Relaxed point defects in AgMgF3 (Pnma)

Each is one defect in a periodic cell, named by the atoms that it adds and removes. Nearby atoms may have rearranged, and its site needn't be the most stable one. Unless it was free, the lattice is the bulk crystal's, which may come from another functional.

One Ag vacancy (Ag15F48Mg16, net moment 1 μB), relaxed in r2SCAN+rVV10:
79
Lattice="-5.5104 -7.7223 5.5128 0 -15.4445 11.0256 0 0 11.0256" pbc="T T T"
F -1.134 -4.011 4.382
Mg -2.76 -7.723 5.516
Ag -0.119 -1.886 5.497
F -2.779 -5.792 5.79
F -4.388 -7.888 6.64
F -1.621 -7.911 7.134
F -1.621 -3.672 7.134
F -0.058 -5.792 7.96
Ag -2.857 -9.653 8.263
Mg 0 -7.727 8.268
Ag -2.649 -5.792 8.284
Mg 0 -3.856 8.268
F -5.392 -9.657 8.534
F -3.899 -11.828 9.414
F -3.837 -7.554 9.354
F -1.144 -11.785 9.888
F -1.134 -7.516 9.89
F -1.134 -4.067 9.89
F -2.686 -9.654 10.708
Mg -2.758 -15.445 11.032
Ag -5.406 -13.514 11.006
Mg -2.758 -11.583 11.032
Ag -0.113 -9.652 11.047
Mg -2.787 -7.706 11.027
Ag -0.113 -1.931 11.047
F -2.725 -5.792 11.337
F -2.826 -13.514 11.366
F -4.386 -15.68 12.154
F -4.386 -11.347 12.154
F -4.319 -8.031 12.216
F -1.608 -15.672 12.634
F -1.608 -11.355 12.634
F -1.602 -7.959 12.633
F -1.602 -3.624 12.633
F -0.081 -13.514 13.459
F -0.123 -5.792 13.515
Ag -2.864 -17.371 13.796
Ag -2.587 -13.514 13.849
Ag -2.864 -9.657 13.796
Ag -2.696 -5.792 13.751
F -5.478 -17.378 14.1
F -5.478 -9.649 14.1
F -3.892 -19.504 14.927
F -3.898 -15.248 14.911
F -3.898 -11.78 14.911
F -3.892 -7.524 14.927
F -1.173 -15.342 15.363
F -1.173 -11.686 15.363
F -1.134 -7.573 15.407
F -2.745 -17.375 16.281
F -2.745 -9.652 16.281
Ag -5.401 -21.236 16.51
Mg -2.76 -19.305 16.541
Mg -2.734 -15.428 16.533
Ag -5.422 -13.514 16.54
Mg -2.734 -11.6 16.533
Ag -0.119 -9.697 16.523
F -2.876 -13.514 16.821
F -4.388 -19.14 17.666
F -4.375 -15.616 17.671
F -4.375 -11.412 17.671
F -1.635 -15.667 18.172
F -1.635 -11.361 18.172
F -0.058 -13.514 19.075
Mg -5.506 -23.15 19.324
Mg -5.506 -19.323 19.324
Ag -2.857 -17.374 19.289
Mg -5.51 -15.443 19.292
Ag -2.597 -13.514 19.282
Mg -5.51 -11.585 19.292
F -5.392 -17.371 19.56
F -3.837 -19.474 20.38
F -3.899 -15.2 20.44
F -1.144 -15.242 20.913
F -2.686 -17.374 21.734
Mg -2.787 -19.322 22.052
F -4.319 -18.997 23.242
Mg -5.504 -23.152 24.779
Mg -5.504 -19.32 24.779
